Relaxed surfaces of ReAlZn5 (Immm)

Miller indices refer to the conventional cell with roughly a = 5.2 Å, b = 5.4 Å, c = 7.7 Å. A slab's termination, or an adsorbate's site, needn't be the most stable one. Unless it was free, the lattice is the bulk crystal's, which may come from another functional.

A (011) slab with Cl added as an adsorbate (Al4ClRe4Zn20), relaxed in RPBE with the first 17 atoms held:
29
Lattice="5.3057 0 0 0 9.5382 0 0 0 23.4585" pbc="T T F"
Zn 1.131 2.484 6.073
Zn 3.829 2.484 6.073
Zn 5.133 5.114 6.104
Zn 1.135 8.78 7.922
Zn 3.824 8.78 7.922
Al 2.48 6.479 8.054
Al 5.133 1.532 8.288
Re 2.48 1.71 8.26
Zn 1.195 4.117 8.306
Zn 3.765 4.117 8.306
Re 5.133 6.397 8.353
Zn 2.48 0.074 10.354
Zn 1.153 2.489 10.467
Zn 3.806 2.489 10.467
Zn 1.153 7.258 10.467
Zn 3.806 7.258 10.467
Zn 5.133 4.905 10.58
Re 2.48 8.121 12.547
Al 2.48 3.409 12.598
Re 5.133 3.33 12.67
Zn 1.148 0.912 12.888
Zn 3.812 0.912 12.886
Al 5.134 8.125 12.852
Zn 1.174 5.763 12.961
Zn 3.786 5.763 12.96
Zn 1.217 3.216 14.977
Zn 3.743 3.215 14.978
Zn 2.491 8.21 15.047
Cl 2.516 8.304 17.193

A (011) slab with OH added as an adsorbate (Al4HORe4Zn20), relaxed in RPBE with the first 17 atoms held:
30
Lattice="5.3057 0 0 0 9.5382 0 0 0 23.4585" pbc="T T F"
Zn 1.131 2.484 6.073
Zn 3.829 2.484 6.073
Zn 5.133 5.114 6.104
Zn 1.135 8.78 7.922
Zn 3.824 8.78 7.922
Al 2.48 6.479 8.054
Al 5.133 1.532 8.288
Re 2.48 1.71 8.26
Zn 1.195 4.117 8.306
Zn 3.765 4.117 8.306
Re 5.133 6.397 8.353
Zn 2.48 0.074 10.354
Zn 1.153 2.489 10.467
Zn 3.806 2.489 10.467
Zn 1.153 7.258 10.467
Zn 3.806 7.258 10.467
Zn 5.133 4.905 10.58
Zn 1.087 0.89 12.641
Re 2.458 8.113 12.571
Re 5.142 3.296 12.651
Al 2.467 3.403 12.682
Al 5.098 8.061 12.844
Zn 3.792 0.889 12.867
Zn 1.169 5.726 12.968
Zn 3.776 5.733 12.992
Zn 3.816 3.035 14.903
Zn 1.963 8.939 14.878
Zn 1.233 2.52 14.988
O 1.268 0.735 16.149
H 0.42 0.48 16.552

A (011) slab with OH added as an adsorbate (Al4HORe4Zn20), relaxed in RPBE with the first 17 atoms held:
30
Lattice="5.3057 0 0 0 9.5382 0 0 0 23.4585" pbc="T T F"
Zn 1.131 2.484 6.073
Zn 3.829 2.484 6.073
Zn 5.133 5.114 6.104
Zn 1.135 8.78 7.922
Zn 3.824 8.78 7.922
Al 2.48 6.479 8.054
Al 5.133 1.532 8.288
Re 2.48 1.71 8.26
Zn 1.195 4.117 8.306
Zn 3.765 4.117 8.306
Re 5.133 6.397 8.353
Zn 2.48 0.074 10.354
Zn 1.153 2.489 10.467
Zn 3.806 2.489 10.467
Zn 1.153 7.258 10.467
Zn 3.806 7.258 10.467
Zn 5.133 4.905 10.58
Al 2.48 3.414 12.553
Re 2.48 8.12 12.581
Re 5.133 3.333 12.695
Al 5.133 8.121 12.763
Zn 1.148 0.909 12.861
Zn 3.812 0.909 12.861
Zn 1.168 5.771 12.921
Zn 3.792 5.771 12.921
Zn 1.077 3.233 14.878
Zn 3.882 3.232 14.878
Zn 2.48 8.195 15.089
O 2.48 3.12 16.27
H 2.48 3.856 16.903
